Relaxed point defects in TiSnO3 (R-3)

Each is one defect in a periodic cell, named by the atoms that it adds and removes. Nearby atoms may have rearranged, and its site needn't be the most stable one. Unless it was free, the lattice is the bulk crystal's, which may come from another functional.

O in place of one Ti atom (O37Sn12Ti11, charge -3, atomic moments summing to 0.8 μB), loosely relaxed in r2SCAN+rVV10:
60
Lattice="5.0615 -8.7667 0 -2.5307 -7.3056 6.8472 -7.5922 -1.4611 -6.8472" pbc="T T T"
O -4.134 -10.041 -4.674
O -6.73 -2.97 -4.628
O -1.559 -8.713 -4.531
O -4.255 -7.271 -4.484
O -6.691 -5.754 -4.516
O -4.12 -4.476 -4.502
Ti -5.122 -5.855 -3.49
Ti -7.567 -4.048 -3.474
Ti -4.757 -8.831 -3.359
Ti -2.524 -4.371 -3.373
Ti -0.259 -8.891 -3.322
O -5.873 -10.158 -2.381
O -5.771 -7.323 -2.41
O -8.431 -5.771 -2.352
O -5.953 -4.46 -2.384
O -3.309 -11.753 -2.268
O -0.758 -7.289 -2.268
O -3.443 -5.695 -2.317
O -0.895 -4.471 -2.29
O -3.269 -2.924 -2.292
O 1.709 -8.831 -2.196
O -3.43 -8.721 -2.181
O -0.767 -10.132 -2.113
Sn -0.038 -11.754 -1.207
Sn -4.99 -11.662 -1.17
Sn -7.488 -7.275 -1.239
Sn 0.024 -2.937 -1.179
Sn 2.569 -7.278 -1.08
Sn -2.558 -7.209 -1.139
O 2.948 -8.962 0.897
Sn 2.16 -10.915 1.01
Sn -5.014 -14.581 1.221
Sn -7.498 -10.183 1.224
Sn -2.533 -10.248 1.319
Sn -5.037 -5.821 1.337
Sn 0.008 -5.841 1.259
O -4.116 -13.018 2.38
O 0.946 -13.004 2.395
O -1.621 -11.791 2.435
O 3.42 -11.799 2.375
O 0.718 -10.267 2.373
O -4.306 -10.181 2.445
O -1.604 -8.68 2.408
O -4.144 -7.391 2.44
O 0.92 -7.379 2.359
O -1.794 -5.858 2.41
O -1.714 -14.608 2.492
O -6.686 -8.651 2.462
Ti 0.134 -8.705 3.377
Ti -2.517 -13.215 3.463
Ti -5.118 -8.684 3.548
Ti -2.489 -7.332 3.508
Ti 2.634 -13.155 3.554
Ti -0.008 -11.685 3.57
O -0.839 -7.399 4.529
O 1.833 -14.622 4.577
O -0.902 -13.01 4.59
O 1.652 -11.794 4.583
O -0.696 -10.203 4.557
O -3.391 -8.67 4.583

O in place of one Sn atom (O37Sn11Ti12, charge -2), loosely relaxed in r2SCAN+rVV10:
60
Lattice="5.0615 -8.7667 0 -2.5307 -7.3056 6.8472 -7.5922 -1.4611 -6.8472" pbc="T T T"
O -4.188 -4.558 -4.583
O -4.115 -10.146 -4.391
O -1.656 -8.898 -4.364
O -4.309 -7.333 -4.425
O -6.675 -5.764 -4.429
O -6.835 -2.914 -4.381
Ti -2.453 -4.271 -3.743
Ti -4.961 -5.844 -3.35
Ti -7.539 -4.425 -3.379
Ti -2.532 -10.276 -3.25
Ti -5.051 -8.792 -3.317
Ti -0.075 -8.732 -3.287
O -0.875 -4.42 -2.531
O -3.359 -5.68 -2.395
O -3.167 -2.921 -2.448
O -5.978 -10.118 -2.305
O 1.639 -8.84 -2.264
O -5.773 -7.303 -2.286
O -8.454 -5.761 -2.271
O -5.894 -4.465 -2.313
O -3.265 -11.727 -2.242
O -0.888 -10.139 -2.198
O -3.418 -8.852 -2.236
O -0.713 -7.275 -2.249
Sn -0.007 -2.933 -1.361
Sn -5.112 -11.698 -1.162
Sn 0.162 -11.718 -1.208
Sn -7.606 -7.376 -1.195
Sn -2.534 -7.196 -1.173
Sn 2.564 -7.214 -1.197
Sn -5.116 -5.763 1.215
Sn 0.053 -5.833 1.244
Sn -5.084 -14.752 1.257
Sn -7.579 -10.179 1.254
Sn 2.651 -10.232 1.269
O -3.842 -10.825 1.776
O -4.987 -9.936 1.88
O -1.467 -12.064 2.214
O -1.482 -8.453 2.215
O 1.001 -13.071 2.334
O 0.841 -10.22 2.34
O -4.205 -7.286 2.349
O -1.794 -14.694 2.414
O -4.18 -13.266 2.381
O 3.483 -11.775 2.429
O 0.984 -7.376 2.363
O -1.737 -5.771 2.367
O -6.809 -8.624 2.46
Ti -2.502 -13.124 3.331
Ti -0.022 -11.71 3.293
Ti -0.024 -8.761 3.306
Ti -2.468 -7.318 3.259
Ti -5.115 -8.62 3.436
Ti 2.533 -13.144 3.536
O -0.781 -10.238 4.334
O -3.393 -8.754 4.271
O 1.82 -14.631 4.508
O -0.879 -13.023 4.5
O 1.62 -11.799 4.52
O -0.913 -7.422 4.482

O in place of one Sn atom (O37Sn11Ti12, charge -4), loosely relaxed in r2SCAN+rVV10:
60
Lattice="5.0615 -8.7667 0 -2.5307 -7.3056 6.8472 -7.5922 -1.4611 -6.8472" pbc="T T T"
O -4.17 -10.032 -4.584
O -6.674 -5.738 -4.555
O -6.834 -2.875 -4.586
O -1.621 -8.816 -4.492
O -4.309 -7.218 -4.452
O -4.195 -4.438 -4.436
Ti -2.552 -10.176 -3.532
Ti -7.6 -4.37 -3.549
Ti -5.111 -8.762 -3.372
Ti -5.041 -5.785 -3.37
Ti -2.508 -4.267 -3.358
Ti -0.004 -8.76 -3.201
O -3.374 -11.669 -2.617
O -3.443 -8.848 -2.355
O -8.469 -5.702 -2.388
O -6.059 -4.443 -2.366
O -0.843 -4.428 -2.363
O -1.033 -10.103 -2.276
O -6 -9.967 -2.338
O 1.624 -8.823 -2.256
O -5.832 -7.251 -2.338
O -0.769 -7.299 -2.271
O -3.457 -5.714 -2.287
O -3.053 -2.887 -2.257
Sn -0.023 -2.858 -1.256
Sn -7.63 -7.252 -1.231
Sn -2.577 -7.298 -1.198
Sn 2.605 -7.268 -1.19
Sn -4.45 -11.698 -0.818
Sn -0.688 -11.717 -0.801
O -2.572 -11.935 -0.157
Sn -7.489 -10.174 1.236
Sn 2.499 -10.224 1.218
Sn -0.011 -5.841 1.199
Sn -5.061 -14.554 1.273
Sn -5.114 -5.806 1.268
O 3.413 -11.824 2.258
O -4.564 -10.204 2.294
O -1.5 -8.505 2.3
O 0.924 -7.355 2.303
O -1.779 -5.798 2.323
O -1.797 -14.645 2.441
O -4.17 -13.072 2.417
O 0.913 -13.057 2.365
O -1.477 -11.928 2.399
O -4.197 -7.335 2.36
O 0.823 -10.209 2.452
O -6.762 -8.651 2.464
Ti -2.481 -13.075 3.335
Ti -2.489 -7.333 3.282
Ti -5.059 -8.821 3.399
Ti -0.007 -8.724 3.411
Ti 2.489 -13.126 3.48
Ti 0.025 -11.679 3.52
O -3.374 -8.649 4.423
O 1.838 -14.62 4.5
O -0.762 -10.19 4.487
O -0.904 -7.347 4.513
O -0.883 -13.042 4.601
O 1.639 -11.875 4.556

Ti in place of one O atom (O35Sn12Ti13, charge +2, atomic moments summing to 1.4 μB), loosely relaxed in r2SCAN+rVV10:
60
Lattice="5.0615 -8.7667 0 -2.5307 -7.3056 6.8472 -7.5922 -1.4611 -6.8472" pbc="T T T"
Sn -5.2 -3.071 -5.629
O -4.114 -10.128 -4.386
O -1.616 -8.908 -4.365
O -4.275 -7.321 -4.381
O -6.689 -5.746 -4.445
O -4.177 -4.508 -4.446
O -6.918 -2.952 -4.402
Ti -5.083 -5.854 -3.38
Ti -2.529 -4.462 -3.375
Ti -2.522 -10.275 -3.284
Ti -5.03 -8.758 -3.321
Ti -0.014 -8.784 -3.323
Ti -7.611 -4.413 -3.301
O -0.868 -4.459 -2.376
O -3.168 -2.917 -2.417
O -5.982 -10.168 -2.324
O -0.846 -10.178 -2.265
O 1.719 -9.031 -2.33
O -5.821 -7.331 -2.3
O -0.715 -7.333 -2.298
O -8.531 -5.825 -2.348
O -3.424 -5.731 -2.274
O -5.973 -4.494 -2.283
O -3.302 -11.74 -2.244
O -3.428 -8.888 -2.229
Ti 3.247 -8.661 -1.421
Sn 0.128 -11.728 -1.201
Sn -7.666 -7.419 -1.236
Sn -5.142 -11.736 -1.149
Sn -2.524 -7.295 -1.132
Sn -2.515 -10.349 1.07
Sn -5.144 -5.869 1.167
Sn 0.125 -5.83 1.194
Sn -4.993 -14.691 1.323
Sn 2.669 -10.172 1.285
O -1.615 -11.893 2.222
O -1.619 -8.785 2.246
O -4.161 -7.488 2.212
O -1.77 -5.819 2.239
O 0.907 -13.135 2.325
O -4.262 -10.293 2.281
O 0.847 -10.259 2.306
O -6.777 -8.717 2.264
O 0.949 -7.412 2.347
O -1.783 -14.678 2.431
O -4.156 -13.113 2.384
O 3.365 -11.765 2.432
Ti -5.15 -8.882 3.1
Ti -2.449 -7.352 3.117
Ti -0.032 -11.705 3.244
Ti 2.52 -13.232 3.392
Ti 0.065 -8.791 3.384
Ti -2.522 -13.182 3.451
O -0.936 -12.948 4.449
O -0.735 -10.259 4.357
O -0.961 -7.494 4.383
O 1.846 -14.779 4.468
O 1.509 -11.973 4.618
Sn -2.572 -10.052 5.431
Sn 0.215 -13.116 6.149

Ti in place of one O atom (O35Sn12Ti13, charge +4), loosely relaxed in r2SCAN+rVV10:
60
Lattice="5.0615 -8.7667 0 -2.5307 -7.3056 6.8472 -7.5922 -1.4611 -6.8472" pbc="T T T"
Sn -5.276 -3.103 -5.62
O -4.136 -10.102 -4.356
O -1.636 -8.917 -4.357
O -4.288 -7.295 -4.375
O -6.676 -5.696 -4.41
O -4.172 -4.464 -4.412
O -6.952 -2.949 -4.353
Ti -5.062 -5.843 -3.367
Ti -2.522 -4.452 -3.382
Ti -0.043 -8.802 -3.35
Ti -5.029 -8.718 -3.28
Ti -2.547 -10.264 -3.245
Ti -7.552 -4.391 -3.207
O 1.755 -9.04 -2.374
O -0.834 -4.464 -2.374
O -3.06 -2.847 -2.425
O -0.836 -10.177 -2.266
O -6.01 -10.135 -2.29
O -5.825 -7.3 -2.279
O -0.696 -7.342 -2.307
O -8.559 -5.826 -2.341
O -3.403 -5.693 -2.264
O -3.334 -11.731 -2.208
O -3.433 -8.864 -2.204
O -5.957 -4.473 -2.226
Ti 3.279 -9.064 -1.471
Sn 0.201 -11.689 -1.203
Sn -7.685 -7.421 -1.206
Sn -5.158 -11.71 -1.113
Sn -2.501 -7.266 -1.118
Sn -2.482 -10.352 1.014
Sn -5.149 -5.828 1.136
Sn 0.159 -5.785 1.215
Sn -4.988 -14.682 1.342
Sn 2.646 -10.1 1.311
O -1.605 -11.893 2.205
O -4.239 -10.298 2.219
O -6.82 -8.742 2.21
O -4.166 -7.459 2.196
O 0.842 -10.236 2.332
O -1.656 -8.776 2.265
O -1.778 -5.802 2.275
O -1.788 -14.688 2.41
O -4.148 -13.098 2.39
O 0.909 -13.148 2.368
O 3.359 -11.731 2.41
O 0.924 -7.389 2.381
Ti -5.166 -8.893 2.958
Ti -2.445 -7.334 3.069
Ti -0.059 -11.704 3.222
Ti 2.572 -13.1 3.332
Ti -2.518 -13.226 3.434
Ti 0.077 -8.755 3.417
O -0.925 -12.957 4.434
O -0.75 -10.267 4.388
O -1.026 -7.489 4.394
O 1.512 -12.005 4.641
O 1.675 -14.953 4.658
Sn -2.609 -10.03 5.24
Sn 0.387 -13.389 5.924

Ti in place of one O atom (O35Sn12Ti13, charge +6), loosely relaxed in r2SCAN+rVV10:
60
Lattice="5.0615 -8.7667 0 -2.5307 -7.3056 6.8472 -7.5922 -1.4611 -6.8472" pbc="T T T"
Sn -5.334 -3.22 -5.687
O -4.15 -4.493 -4.452
O -1.673 -8.795 -4.387
O -4.392 -7.29 -4.401
O -6.647 -5.622 -4.445
O -6.934 -2.901 -4.354
O -4.138 -10.078 -4.331
Ti -0.069 -8.832 -3.554
Ti -2.493 -4.466 -3.453
Ti -2.551 -10.233 -3.252
Ti -5.021 -5.827 -3.318
Ti -5.019 -8.708 -3.224
Ti -7.523 -4.33 -3.187
O 1.849 -9.1 -2.475
O -3.063 -2.851 -2.548
O -0.784 -10.126 -2.359
O -8.499 -5.814 -2.353
O -0.817 -4.488 -2.434
O -5.821 -7.265 -2.263
O -3.363 -5.714 -2.307
O -3.265 -11.677 -2.188
O -5.979 -10.106 -2.23
O -3.393 -8.799 -2.201
O -0.446 -7.344 -2.2
O -5.912 -4.431 -2.237
Ti 3.179 -8.883 -1.345
Sn 0.233 -11.627 -1.225
Sn -5.12 -11.695 -1.07
Sn -7.661 -7.384 -1.14
Sn -2.461 -7.241 -1.12
Sn 1.208 -6.978 -0.943
Sn -2.361 -10.292 1.027
Sn -5.202 -14.665 1.196
Sn -4.997 -5.816 1.151
Sn 2.597 -10.09 1.363
Sn 0.209 -5.755 1.454
O -4.218 -10.337 2.143
O -6.833 -8.754 2.082
O -1.522 -11.853 2.233
O -1.702 -5.793 2.225
O -4.147 -13.17 2.338
O -4.085 -7.515 2.283
O -1.703 -14.681 2.356
O 3.422 -11.701 2.399
O 0.807 -10.232 2.385
O -1.684 -8.822 2.445
O 0.919 -7.405 2.423
O 0.948 -13.176 2.479
Ti -5.2 -8.95 2.834
Ti -2.368 -7.242 3.117
Ti -2.461 -13.142 3.18
Ti 2.607 -12.983 3.401
Ti 0.066 -11.733 3.446
Ti 0.093 -8.776 3.5
O -0.96 -7.442 4.427
O -0.958 -12.935 4.493
O 1.663 -11.814 4.53
O -0.688 -10.269 4.535
O -3.313 -6.353 4.654
Sn -2.603 -10.058 5.146

Ti in place of one O atom (O35Sn12Ti13, charge -2), loosely relaxed in r2SCAN+rVV10:
60
Lattice="5.0615 -8.7667 0 -2.5307 -7.3056 6.8472 -7.5922 -1.4611 -6.8472" pbc="T T T"
O -6.677 -5.776 -4.451
O -4.113 -10.166 -4.403
O -4.257 -7.341 -4.362
O -4.185 -4.526 -4.446
O -6.858 -2.953 -4.42
O -1.658 -8.865 -4.337
Ti -5.068 -5.869 -3.386
Ti -2.517 -4.426 -3.364
Ti -2.489 -10.246 -3.336
Ti -5.037 -8.806 -3.313
Ti 0.114 -8.84 -3.331
Ti -7.64 -4.407 -3.343
O -5.995 -10.193 -2.361
O -8.521 -5.836 -2.374
O -3.262 -2.938 -2.396
O -3.289 -11.755 -2.27
O -0.847 -10.184 -2.254
O 1.71 -8.934 -2.271
O -5.821 -7.354 -2.296
O -0.73 -7.314 -2.251
O -3.421 -5.749 -2.264
O -5.987 -4.514 -2.285
O -0.876 -4.422 -2.318
O -3.442 -8.915 -2.214
Sn -7.675 -7.414 -1.252
Sn -5.161 -11.764 -1.19
Sn 0.066 -11.75 -1.184
Sn -2.519 -7.315 -1.125
Sn -2.54 -10.373 1.134
Sn 0.131 -5.821 1.142
Sn -7.673 -10.37 1.18
Sn 2.654 -10.19 1.232
Sn -5.173 -5.847 1.171
Sn -4.995 -14.659 1.316
O -4.186 -7.481 2.132
O -1.608 -8.783 2.208
O -1.74 -5.827 2.171
O 0.89 -13.116 2.293
O -1.632 -11.88 2.29
O -4.278 -10.303 2.328
O 0.843 -10.265 2.288
O -6.791 -8.717 2.273
O 0.982 -7.409 2.305
O -1.784 -14.655 2.441
O -4.143 -13.104 2.413
O 3.391 -11.756 2.388
Ti -5.113 -8.815 3.233
Ti -2.535 -7.335 3.179
Ti 2.513 -13.31 3.339
Ti -0.029 -11.688 3.321
Ti 0.007 -8.778 3.297
Ti -2.542 -13.188 3.559
O -0.906 -7.427 4.337
O 1.794 -14.711 4.437
O -0.765 -10.221 4.366
O -0.91 -12.956 4.499
O 1.527 -11.943 4.585
Ti 0.866 -16.117 5.369
Sn -2.603 -9.896 5.438
Sn 0.233 -13.246 6.242

Ti in place of one O atom (O35Sn12Ti13, charge -4), loosely relaxed in r2SCAN+rVV10:
60
Lattice="5.0615 -8.7667 0 -2.5307 -7.3056 6.8472 -7.5922 -1.4611 -6.8472" pbc="T T T"
O -6.729 -5.654 -4.573
O -4.172 -4.577 -4.591
O -4.265 -7.369 -4.524
O -4.054 -10.196 -4.423
O -1.583 -8.916 -4.408
O -6.809 -2.935 -4.403
Ti -5.05 -8.828 -3.466
Ti -5.101 -5.869 -3.533
Ti 0.183 -8.884 -3.373
Ti -2.494 -4.511 -3.433
Ti -7.628 -4.389 -3.412
Ti -2.446 -10.215 -3.294
O -5.846 -7.357 -2.457
O -5.939 -10.162 -2.353
O -8.494 -5.813 -2.378
O -3.477 -5.84 -2.398
O -3.302 -3.053 -2.443
O -3.242 -11.725 -2.262
O -3.399 -8.887 -2.271
O -0.701 -7.41 -2.272
O -1.017 -4.711 -2.293
O -5.955 -4.562 -2.342
O -0.817 -10.223 -2.25
O 1.701 -9 -2.237
Ti 3.401 -8.773 -1.336
Sn -7.603 -7.397 -1.308
Sn 0.079 -11.826 -1.212
Sn -5.089 -11.687 -1.186
Sn -2.514 -7.291 -1.18
Sn 1.972 -6.566 -0.212
Sn -0.207 -4.78 0.436
Sn -4.959 -14.746 1.211
Sn -2.48 -10.403 1.213
Sn -7.655 -10.296 1.155
Sn 2.605 -10.157 1.217
Sn -5.055 -5.84 1.252
O 1.108 -7.611 2.216
O -4.163 -7.516 2.217
O -1.984 -5.771 2.221
O -4.113 -13.151 2.312
O 0.78 -10.329 2.313
O -6.695 -8.775 2.324
O -1.625 -8.778 2.263
O -1.717 -14.695 2.437
O -1.629 -11.856 2.426
O 3.384 -11.715 2.397
O -4.194 -10.333 2.406
O 0.824 -13.114 2.473
Ti -2.478 -7.272 3.173
Ti 0.061 -8.793 3.261
Ti -5.016 -8.858 3.382
Ti 2.473 -13.254 3.463
Ti -2.535 -13.228 3.568
Ti -0.042 -11.676 3.577
O -0.824 -7.373 4.264
O -0.7 -10.144 4.487
O 1.869 -14.741 4.555
O -0.941 -13.012 4.615
O 1.618 -11.799 4.59
Sn -2.527 -9.504 5.805

Ti in place of one O atom (O35Sn12Ti13, charge +3, atomic moments summing to 0.7 μB), loosely relaxed in r2SCAN+rVV10:
60
Lattice="5.0615 -8.7667 0 -2.5307 -7.3056 6.8472 -7.5922 -1.4611 -6.8472" pbc="T T T"
Sn -5.245 -3.083 -5.616
O -4.114 -10.115 -4.363
O -4.281 -7.308 -4.369
O -6.686 -5.723 -4.431
O -4.176 -4.485 -4.426
O -6.942 -2.95 -4.37
O -1.622 -8.91 -4.344
Ti -5.085 -5.844 -3.366
Ti -2.534 -4.454 -3.376
Ti -0.037 -8.783 -3.331
Ti -5.024 -8.741 -3.297
Ti -7.611 -4.413 -3.26
Ti -2.532 -10.278 -3.243
O -0.845 -4.439 -2.373
O -3.116 -2.876 -2.422
O -5.996 -10.158 -2.313
O -0.826 -10.175 -2.254
O 1.787 -9.009 -2.344
O -5.825 -7.318 -2.287
O -0.7 -7.332 -2.293
O -8.543 -5.839 -2.335
O -3.415 -5.705 -2.262
O -5.973 -4.484 -2.26
O -3.316 -11.738 -2.213
O -3.43 -8.875 -2.207
Ti 3.296 -8.817 -1.436
Sn 0.164 -11.724 -1.195
Sn -7.677 -7.439 -1.223
Sn -5.169 -11.739 -1.138
Sn -2.513 -7.274 -1.118
Sn -2.492 -10.359 1.04
Sn -5.153 -5.846 1.149
Sn 0.144 -5.811 1.199
Sn -4.997 -14.689 1.34
Sn 2.679 -10.16 1.317
O -1.607 -11.895 2.222
O -1.626 -8.797 2.243
O -6.794 -8.728 2.25
O -4.162 -7.479 2.175
O -1.762 -5.81 2.24
O 0.909 -13.133 2.33
O -4.246 -10.292 2.255
O 0.853 -10.257 2.319
O -1.786 -14.682 2.427
O -4.157 -13.106 2.393
O 0.939 -7.401 2.36
O 3.353 -11.764 2.45
Ti -5.149 -8.879 3.028
Ti -2.448 -7.344 3.073
Ti -0.031 -11.714 3.241
Ti -2.518 -13.192 3.441
Ti 2.523 -13.227 3.396
Ti 0.077 -8.781 3.384
O -0.934 -12.961 4.438
O -0.751 -10.263 4.374
O -0.993 -7.507 4.378
O 1.794 -14.831 4.471
O 1.497 -12.002 4.637
Sn -2.622 -9.962 5.223
Sn 0.24 -13.245 6.082

Ti in place of one O atom (O35Sn12Ti13, charge +1, atomic moments summing to 0.8 μB), loosely relaxed in r2SCAN+rVV10:
60
Lattice="5.0615 -8.7667 0 -2.5307 -7.3056 6.8472 -7.5922 -1.4611 -6.8472" pbc="T T T"
Sn -5.178 -3.088 -5.632
O -4.114 -10.134 -4.378
O -1.629 -8.9 -4.369
O -4.276 -7.33 -4.351
O -6.681 -5.756 -4.434
O -4.179 -4.511 -4.419
O -6.898 -2.955 -4.404
Ti -5.085 -5.86 -3.36
Ti -2.523 -4.469 -3.365
Ti -2.519 -10.279 -3.289
Ti -5.034 -8.772 -3.298
Ti -0.009 -8.79 -3.348
Ti -7.616 -4.414 -3.307
O -8.525 -5.831 -2.361
O -0.865 -4.464 -2.358
O -3.168 -2.922 -2.395
O -3.296 -11.746 -2.251
O -5.992 -10.178 -2.326
O -0.844 -10.18 -2.27
O 1.704 -9.018 -2.328
O -5.826 -7.342 -2.279
O -0.716 -7.339 -2.302
O -3.419 -5.738 -2.255
O -5.974 -4.498 -2.27
O -3.426 -8.901 -2.217
Sn -5.164 -11.76 -1.158
Sn 0.122 -11.724 -1.195
Sn -7.695 -7.429 -1.243
Sn -2.509 -7.306 -1.126
Sn -2.518 -10.365 1.08
Sn -5.148 -5.873 1.157
Sn 0.153 -5.826 1.169
Sn -5.026 -14.682 1.316
Sn 2.667 -10.166 1.278
O -1.619 -11.899 2.228
O -1.605 -8.782 2.214
O -4.164 -7.491 2.194
O -1.757 -5.82 2.219
O 0.91 -13.132 2.295
O -4.259 -10.298 2.299
O 0.843 -10.264 2.296
O -6.761 -8.721 2.28
O -1.782 -14.679 2.42
O -4.162 -13.11 2.393
O 3.383 -11.762 2.411
O 0.96 -7.409 2.35
Ti -5.125 -8.878 3.143
Ti -2.454 -7.362 3.106
Ti -0.027 -11.715 3.263
Ti 2.522 -13.243 3.359
Ti 0.061 -8.802 3.357
Ti -2.518 -13.179 3.467
O -0.738 -10.258 4.343
O 1.866 -14.77 4.423
O -0.931 -12.955 4.447
O -0.961 -7.505 4.372
O 1.521 -11.975 4.59
Ti 0.682 -15.854 5.435
Sn -2.585 -10.007 5.399
Sn 0.169 -13.037 6.236

Ti in place of one O atom (O35Sn12Ti13, charge +5, atomic moments summing to 0.8 μB), loosely relaxed in r2SCAN+rVV10:
60
Lattice="5.0615 -8.7667 0 -2.5307 -7.3056 6.8472 -7.5922 -1.4611 -6.8472" pbc="T T T"
Sn -5.314 -3.218 -5.707
O -1.713 -8.8 -4.5
O -4.19 -10.041 -4.4
O -4.366 -7.218 -4.397
O -6.621 -5.605 -4.374
O -6.928 -2.887 -4.394
O -4.146 -4.338 -4.328
Ti -0.07 -8.817 -3.654
Ti -2.58 -10.187 -3.36
Ti -2.426 -4.408 -3.415
Ti -4.992 -5.784 -3.319
Ti -5.053 -8.661 -3.243
Ti -7.484 -4.288 -3.176
O 1.654 -9.034 -2.627
O -0.769 -4.514 -2.45
O -0.833 -10.106 -2.442
O -2.828 -2.652 -2.44
O -3.393 -8.77 -2.27
O -0.486 -7.347 -2.334
O -8.494 -5.728 -2.316
O -3.321 -5.646 -2.284
O -3.277 -11.621 -2.238
O -5.953 -10.071 -2.242
O -5.776 -7.216 -2.237
O -5.91 -4.384 -2.167
Ti -2.123 -0.955 -1.456
Sn 0.108 -11.535 -1.225
Sn -2.41 -7.238 -1.171
Sn -5.096 -11.663 -1.087
Sn -7.621 -7.304 -1.114
Sn 1.311 -7.252 -1.1
Sn -5.214 -14.615 1.149
Sn -2.322 -10.231 1.102
Sn -4.941 -5.766 1.128
Sn 2.556 -10.092 1.362
Sn 0.096 -5.699 1.4
O -6.846 -8.739 1.967
O -4.223 -10.316 2.094
O -1.746 -14.65 2.216
O -1.5 -11.827 2.245
O -4.093 -7.455 2.234
O -4.17 -13.095 2.332
O 3.486 -11.687 2.345
O 0.788 -10.205 2.397
O 0.879 -7.351 2.445
O 0.973 -13.153 2.492
O -1.781 -5.822 2.469
O -1.723 -8.831 2.597
Ti -5.184 -8.876 2.712
Ti -2.455 -13.152 3.146
Ti 2.665 -12.923 3.341
Ti -2.44 -7.302 3.383
Ti 0.072 -11.736 3.5
Ti 0.089 -8.74 3.507
O -0.928 -13.026 4.459
O 1.693 -11.792 4.523
O -0.889 -7.404 4.514
O -0.62 -10.294 4.596
O -3.444 -7.003 4.975
Sn -2.477 -10.236 5.399

Ti in place of one O atom (O35Sn12Ti13, charge -1, atomic moments summing to 0.7 μB), loosely relaxed in r2SCAN+rVV10:
60
Lattice="5.0615 -8.7667 0 -2.5307 -7.3056 6.8472 -7.5922 -1.4611 -6.8472" pbc="T T T"
O -4.116 -10.155 -4.395
O -4.261 -7.335 -4.362
O -6.684 -5.766 -4.441
O -4.186 -4.514 -4.443
O -6.879 -2.952 -4.415
O -1.662 -8.873 -4.343
Ti -5.07 -5.86 -3.386
Ti -2.509 -4.433 -3.36
Ti -2.493 -10.242 -3.323
Ti -5.032 -8.792 -3.313
Ti 0.101 -8.84 -3.337
Ti -7.626 -4.4 -3.322
O -5.991 -10.19 -2.353
O -8.524 -5.83 -2.366
O -3.228 -2.923 -2.391
O -3.297 -11.752 -2.26
O -0.846 -10.187 -2.258
O 1.707 -8.942 -2.289
O -5.821 -7.347 -2.298
O -0.73 -7.322 -2.264
O -3.42 -5.739 -2.268
O -5.98 -4.507 -2.277
O -0.872 -4.432 -2.328
O -3.442 -8.912 -2.211
Sn -7.669 -7.415 -1.257
Sn -5.162 -11.762 -1.181
Sn 0.083 -11.741 -1.185
Sn -2.517 -7.309 -1.13
Sn -2.544 -10.378 1.118
Sn 0.139 -5.809 1.147
Sn -7.696 -10.375 1.19
Sn -5.166 -5.854 1.173
Sn -5.003 -14.668 1.321
Sn 2.659 -10.182 1.254
O -1.607 -8.785 2.214
O -4.179 -7.482 2.157
O -1.763 -5.816 2.197
O 0.897 -13.117 2.3
O -1.631 -11.884 2.276
O -4.269 -10.293 2.325
O 0.841 -10.27 2.292
O -6.798 -8.72 2.258
O 0.979 -7.411 2.308
O -1.793 -14.663 2.424
O -4.15 -13.101 2.398
O 3.384 -11.758 2.405
Ti -2.499 -7.357 3.137
Ti -5.138 -8.832 3.204
Ti -0.045 -11.704 3.306
Ti 0.039 -8.784 3.313
Ti 2.515 -13.269 3.354
Ti -2.55 -13.203 3.535
O -0.903 -7.44 4.323
O 1.828 -14.753 4.413
O -0.753 -10.226 4.361
O -0.919 -12.963 4.48
O 1.524 -11.966 4.599
Ti 0.834 -16.063 5.395
Sn -2.583 -9.931 5.448
Sn 0.204 -13.226 6.233

Ti in place of one O atom (O35Sn12Ti13, charge -3, atomic moments summing to 0.8 μB), loosely relaxed in r2SCAN+rVV10:
60
Lattice="5.0615 -8.7667 0 -2.5307 -7.3056 6.8472 -7.5922 -1.4611 -6.8472" pbc="T T T"
O -4.164 -4.528 -4.555
O -4.275 -7.345 -4.499
O -6.712 -5.67 -4.539
O -4.082 -10.2 -4.43
O -1.615 -8.877 -4.405
O -6.842 -2.933 -4.421
Ti -5.096 -5.865 -3.521
Ti -5.059 -8.826 -3.423
Ti -2.498 -4.466 -3.413
Ti -7.621 -4.387 -3.354
Ti -2.472 -10.204 -3.347
Ti 0.146 -8.841 -3.348
O -3.259 -2.973 -2.453
O -5.832 -7.338 -2.425
O -3.438 -5.779 -2.364
O -3.247 -11.713 -2.263
O -5.96 -10.162 -2.332
O -0.83 -10.193 -2.281
O 1.711 -8.989 -2.288
O -3.417 -8.889 -2.28
O -0.714 -7.344 -2.262
O -8.477 -5.813 -2.345
O -5.946 -4.525 -2.337
O -0.906 -4.462 -2.34
Sn -7.605 -7.421 -1.289
Sn 0.09 -11.766 -1.225
Sn -5.08 -11.695 -1.175
Sn -2.531 -7.293 -1.169
Sn -0.061 -2.604 -1.238
Sn 1.991 -6.62 -0.203
Sn -0.227 -4.952 0.593
Sn -4.977 -14.692 1.221
Sn -2.457 -10.411 1.186
Sn -7.689 -10.315 1.167
Sn 2.602 -10.219 1.232
Sn -5.09 -5.795 1.237
O 1.082 -7.601 2.249
O -4.153 -7.47 2.174
O -1.872 -5.789 2.249
O -4.227 -10.305 2.323
O 0.799 -10.335 2.338
O -1.626 -8.795 2.27
O -6.741 -8.713 2.266
O -1.74 -14.654 2.448
O -4.119 -13.13 2.368
O -1.59 -11.876 2.398
O 3.397 -11.756 2.417
O 0.865 -13.133 2.475
Ti -5.065 -8.832 3.233
Ti -2.474 -7.294 3.181
Ti 0.065 -8.795 3.257
Ti 2.501 -13.282 3.469
Ti -2.52 -13.183 3.546
Ti -0.007 -11.711 3.593
O -0.857 -7.424 4.311
O -0.739 -10.197 4.485
O 1.869 -14.776 4.554
O -0.934 -13.014 4.63
O 1.635 -11.819 4.597
Ti 0.88 -16.158 5.464
